Relaxed point defects in Zn8Se7S (F-43m)

Each is one defect in a periodic cell, named by the atoms that it adds and removes. Nearby atoms may have rearranged, and its site needn't be the most stable one. Unless it was free, the lattice is the bulk crystal's, which may come from another functional.

Au in place of one Zn atom (AuS4Se28Zn31, charge +1, atomic moments summing to 1.5 μB), loosely relaxed in r2SCAN:
64
Lattice="0 11.2632 0 -11.2632 0 0 0 0 11.2632" pbc="T T T"
Se -2.823 2.811 0.007
Se -8.454 8.443 0.007
Au -9.811 1.454 1.347
Zn -1.379 4.275 1.345
Zn -6.991 9.887 1.346
Zn -4.268 1.366 1.367
Zn -7.009 4.258 1.41
Zn -9.901 6.999 1.366
Zn -4.219 7.046 1.409
Zn -1.459 9.81 1.439
Se -2.833 0.001 2.819
Se -5.633 2.812 2.812
Se -8.455 5.634 2.812
Se -2.819 5.62 2.824
Se -5.646 8.446 2.824
Se -0.003 8.434 2.818
Se -0.074 2.83 2.885
Se -8.435 11.192 2.886
Zn -7.032 1.428 4.231
Zn -9.838 4.232 4.23
Zn -1.415 7.045 4.224
Zn -4.219 9.849 4.223
Zn -1.407 1.339 4.298
Zn -4.276 4.263 4.264
Zn -7.005 6.991 4.266
Zn -9.927 9.859 4.297
Se -8.458 2.808 5.64
Se -2.827 2.823 5.632
S -5.635 5.631 5.629
Se -0.011 5.63 5.633
Se -8.443 8.44 5.633
Se -2.823 8.442 5.643
Se -5.634 11.253 5.633
S -0.009 11.257 5.642
Zn -9.902 1.365 7.001
Zn -4.219 1.418 7.036
Zn -1.413 4.223 7.045
Zn -6.998 4.268 6.99
Zn -9.848 7.047 7.036
Zn -4.269 6.998 6.998
Zn -7.042 9.852 7.046
Zn -1.374 9.893 6.996
Se -5.622 2.825 8.425
Se -8.441 5.644 8.425
Se -2.818 5.638 8.445
Se -5.628 8.447 8.446
Se -0.015 8.445 8.447
Se -2.821 11.251 8.447
Se -8.452 0.008 8.45
Se -11.258 2.815 8.45
Zn -1.419 1.43 9.84
Zn -4.22 4.226 9.846
Zn -7.038 7.044 9.846
Zn -9.836 9.846 9.84
Zn -6.963 1.369 9.859
Zn -9.897 4.302 9.859
Zn -1.371 6.994 9.891
Zn -4.273 9.896 9.89
Se -8.352 2.914 11.156
Se -2.832 8.435 11.245
Se -0.08 11.186 11.247
S -5.635 0.001 11.262
S -0.002 5.631 11.261
Se -5.613 5.651 11.255

Au in place of one Zn atom (AuS4Se28Zn31, charge +3, atomic moments summing to 1.5 μB), loosely relaxed in r2SCAN:
64
Lattice="0 11.2632 0 -11.2632 0 0 0 0 11.2632" pbc="T T T"
Se -2.834 2.814 0.01
Se -8.387 2.879 0.003
S -0.008 5.639 0
Se -8.452 8.432 0.009
S -5.628 11.258 0
Zn -1.41 4.313 1.324
Zn -6.952 9.855 1.325
Au -9.893 1.373 1.358
Zn -4.269 1.364 1.367
Zn -9.901 6.998 1.367
Zn -4.215 7.05 1.403
Zn -6.982 4.285 1.459
Zn -1.469 9.797 1.463
Se -2.831 0.007 2.82
Se -5.616 2.814 2.818
Se -0.062 2.88 2.827
Se -2.831 5.628 2.827
Se -8.453 5.651 2.818
Se -11.259 8.435 2.82
Se -5.637 8.434 2.828
Se -8.385 11.205 2.827
Zn -7.018 1.449 4.23
Zn -9.817 4.246 4.229
Zn -1.412 7.047 4.228
Zn -4.218 9.853 4.227
Zn -1.383 1.346 4.28
Zn -4.268 4.27 4.28
Zn -6.996 6.998 4.281
Zn -9.919 9.883 4.279
S -0.002 0 5.626
Se -8.464 2.802 5.635
Se -2.816 2.814 5.625
S -5.638 5.628 5.635
Se -0.008 5.622 5.631
Se -2.825 8.441 5.639
Se -8.452 8.451 5.625
Se -5.642 11.257 5.631
Zn -9.902 1.364 6.999
Zn -4.221 1.425 7.041
Zn -1.408 4.219 7.048
Zn -6.998 4.269 6.988
Zn -9.842 7.044 7.041
Zn -4.269 6.996 6.995
Zn -7.046 9.858 7.048
Zn -1.367 9.899 6.983
Se -5.649 2.822 8.448
Se -8.445 5.617 8.449
Se -2.817 5.638 8.439
Se -5.627 8.449 8.439
Se -0.019 8.444 8.436
Se -2.822 11.248 8.437
Se -8.456 0.013 8.456
Se -11.253 2.809 8.457
Zn -1.441 1.452 9.829
Zn -4.211 4.23 9.839
Zn -7.035 7.055 9.839
Zn -9.815 9.826 9.829
Zn -6.971 1.346 9.885
Zn -9.921 4.295 9.886
Zn -1.365 6.995 9.885
Zn -4.272 9.902 9.885
Se -5.625 5.641 11.247
Se -2.831 8.435 11.239
Se -0.104 11.162 11.214

Au in place of one Zn atom (AuS4Se28Zn31, charge -1), loosely relaxed in r2SCAN:
64
Lattice="0 11.2632 0 -11.2632 0 0 0 0 11.2632" pbc="T T T"
S -5.645 0.007 0.007
Se -2.814 2.804 0.01
S -11.253 5.616 0.007
Se -8.457 8.448 0.01
Se -0.001 11.261 0.002
Zn -4.258 1.362 1.347
Zn -9.899 7.003 1.347
Zn -9.852 1.411 1.409
Zn -7.042 4.22 1.402
Zn -1.375 4.265 1.364
Zn -4.221 7.042 1.406
Zn -6.996 9.886 1.364
Zn -1.412 9.85 1.408
Se -2.818 0.018 2.796
Se -5.637 2.782 2.784
Se -0.012 2.811 2.811
Se -8.479 5.625 2.785
Se -2.82 5.618 2.818
Se -11.244 8.443 2.796
Se -5.644 8.441 2.819
Se -8.45 11.25 2.811
Zn -7.043 1.405 4.217
Zn -9.857 4.22 4.217
Zn -4.289 4.236 4.237
Zn -7.024 6.972 4.238
Zn -1.404 7.054 4.214
Zn -4.208 9.858 4.215
Zn -1.377 1.37 4.259
Zn -9.891 9.884 4.258
S -5.764 5.496 5.508
S -11.247 0.014 5.614
Se -8.474 2.788 5.623
Se -2.819 2.814 5.623
Se -0.004 5.622 5.631
Se -8.447 8.442 5.623
Se -2.72 8.542 5.564
Se -5.64 11.257 5.632
Au -4.307 6.953 6.799
Zn -9.898 1.363 6.991
Zn -4.22 1.408 7.04
Zn -7.026 4.235 6.978
Zn -9.855 7.042 7.04
Zn -1.345 9.916 6.984
Zn -1.42 4.226 7.068
Zn -7.036 9.841 7.068
Se -8.463 0.013 8.445
Se -11.248 2.798 8.445
Se -5.64 2.815 8.446
Se -8.446 5.621 8.446
Se -2.769 5.601 8.496
Se -0.009 8.446 8.453
Se -5.66 8.492 8.495
Se -2.816 11.252 8.452
Zn -1.41 1.409 9.849
Zn -4.195 4.229 9.84
Zn -7.032 7.065 9.84
Zn -9.853 9.852 9.85
Zn -6.998 1.368 9.88
Zn -9.892 4.262 9.88
Zn -1.368 6.972 9.893
Zn -4.289 9.892 9.892
Se -8.451 2.809 11.252
Se -5.636 5.625 11.259
Se -2.814 8.446 11.256

Au in place of one Zn atom (AuS4Se28Zn31, atomic moments summing to 0.8 μB), loosely relaxed in r2SCAN:
64
Lattice="0 11.2632 0 -11.2632 0 0 0 0 11.2632" pbc="T T T"
Se -11.26 0.003 0.001
S -5.632 0.009 0.007
Se -2.805 2.819 0.01
S -11.251 5.629 0.007
Se -5.634 5.628 0.009
Se -8.444 8.458 0.009
Se -2.812 8.45 0.01
Zn -9.85 1.412 1.411
Zn -4.249 1.37 1.354
Zn -7.045 4.217 1.407
Zn -1.363 4.274 1.372
Zn -9.89 7.012 1.354
Zn -4.22 7.042 1.414
Zn -6.987 9.897 1.372
Zn -1.404 9.857 1.413
Se -2.802 0.028 2.802
Se -5.635 2.789 2.791
Se -0.006 2.818 2.813
Se -8.473 5.626 2.792
Se -2.814 5.628 2.821
Se -5.633 8.448 2.822
Se -11.234 8.459 2.802
Se -8.443 11.255 2.813
Zn -7.042 1.408 4.22
Zn -9.855 4.22 4.22
Zn -4.275 4.241 4.224
Zn -7.019 6.985 4.225
Zn -1.395 7.065 4.199
Zn -4.196 9.867 4.199
Zn -1.362 1.381 4.264
Zn -9.879 9.898 4.263
S -5.741 5.519 5.529
S -11.242 0.019 5.622
Se -8.467 2.795 5.632
Se -2.822 2.824 5.627
Se -0.005 5.637 5.628
Se -8.436 8.439 5.627
Se -2.735 8.526 5.582
Se -5.625 11.257 5.628
Au -4.311 6.951 6.915
Zn -9.892 1.368 6.992
Zn -4.219 1.41 7.041
Zn -7.022 4.238 6.989
Zn -1.424 4.244 7.035
Zn -9.852 7.043 7.041
Zn -7.016 9.836 7.034
Zn -1.34 9.921 6.983
Se -2.803 0.001 8.446
Se -5.638 2.815 8.445
Se 0.001 2.825 8.446
Se -8.446 5.623 8.444
Se -11.261 8.457 8.447
Se -8.435 11.262 8.446
Se -2.783 5.627 8.538
Se -5.634 8.477 8.539
Zn -6.989 1.374 9.892
Zn -1.406 1.414 9.854
Zn -4.229 4.213 9.865
Zn -9.887 4.271 9.892
Zn -7.05 7.033 9.865
Zn -1.338 7.026 9.922
Zn -9.849 9.858 9.853
Zn -4.234 9.924 9.921
Se -8.45 2.81 11.252

Au in place of one Zn atom (AuS4Se28Zn31, charge +2, atomic moments summing to 0.7 μB), relaxed in r2SCAN:
64
Lattice="0 11.2632 0 -11.2632 0 0 0 0 11.2632" pbc="T T T"
Se -2.807 2.822 0.007
Se -5.633 5.628 0.002
S 0 5.633 0.001
Se -2.818 8.444 0.003
Se -8.44 8.455 0.006
S -5.629 11.261 0.001
Zn -9.847 1.414 1.409
Zn -4.245 1.368 1.355
Zn -7.041 4.221 1.408
Zn -1.364 4.281 1.373
Zn -9.893 7.015 1.355
Zn -4.222 7.041 1.413
Zn -6.98 9.896 1.373
Zn -1.404 9.858 1.411
Se -2.805 0.021 2.804
Se -5.631 2.801 2.803
Se -0.009 2.819 2.808
Se -8.461 5.63 2.804
Se -2.822 5.63 2.829
Se -5.631 8.44 2.83
Se -11.24 8.456 2.803
Se -8.442 11.252 2.808
Zn -7.039 1.41 4.216
Zn -9.853 4.223 4.216
Zn -4.263 4.251 4.249
Zn -7.009 6.996 4.249
Zn -1.383 7.054 4.199
Zn -4.208 9.879 4.2
Zn -1.358 1.376 4.258
Zn -9.884 9.902 4.258
S -11.243 0.018 5.615
Se -8.47 2.793 5.624
Se -2.822 2.815 5.626
S -5.737 5.522 5.597
Se -0.004 5.635 5.631
Se -8.445 8.438 5.625
Se -2.739 8.522 5.6
Se -5.627 11.258 5.63
Au -4.284 6.977 6.905
Zn -9.896 1.365 6.983
Zn -4.218 1.414 7.042
Zn -7.047 4.215 7.018
Zn -1.396 4.216 7.019
Zn -9.846 7.044 7.042
Zn -7.046 9.866 7.018
Zn -1.32 9.941 6.992
Se -0.003 8.452 8.44
Se -2.808 11.258 8.44
Se -8.446 0.007 8.453
Se -11.254 2.815 8.452
Se -5.638 2.807 8.451
Se -8.454 5.623 8.451
Se -2.785 5.608 8.492
Se -5.653 8.478 8.492
Zn -6.989 1.37 9.901
Zn -1.405 1.416 9.853
Zn -4.227 4.215 9.857
Zn -9.891 4.271 9.901
Zn -7.047 7.035 9.857
Zn -1.34 7.035 9.913
Zn -9.846 9.858 9.853
Zn -4.226 9.923 9.914
Se -8.451 2.81 11.257
Se -0.001 11.262 11.26
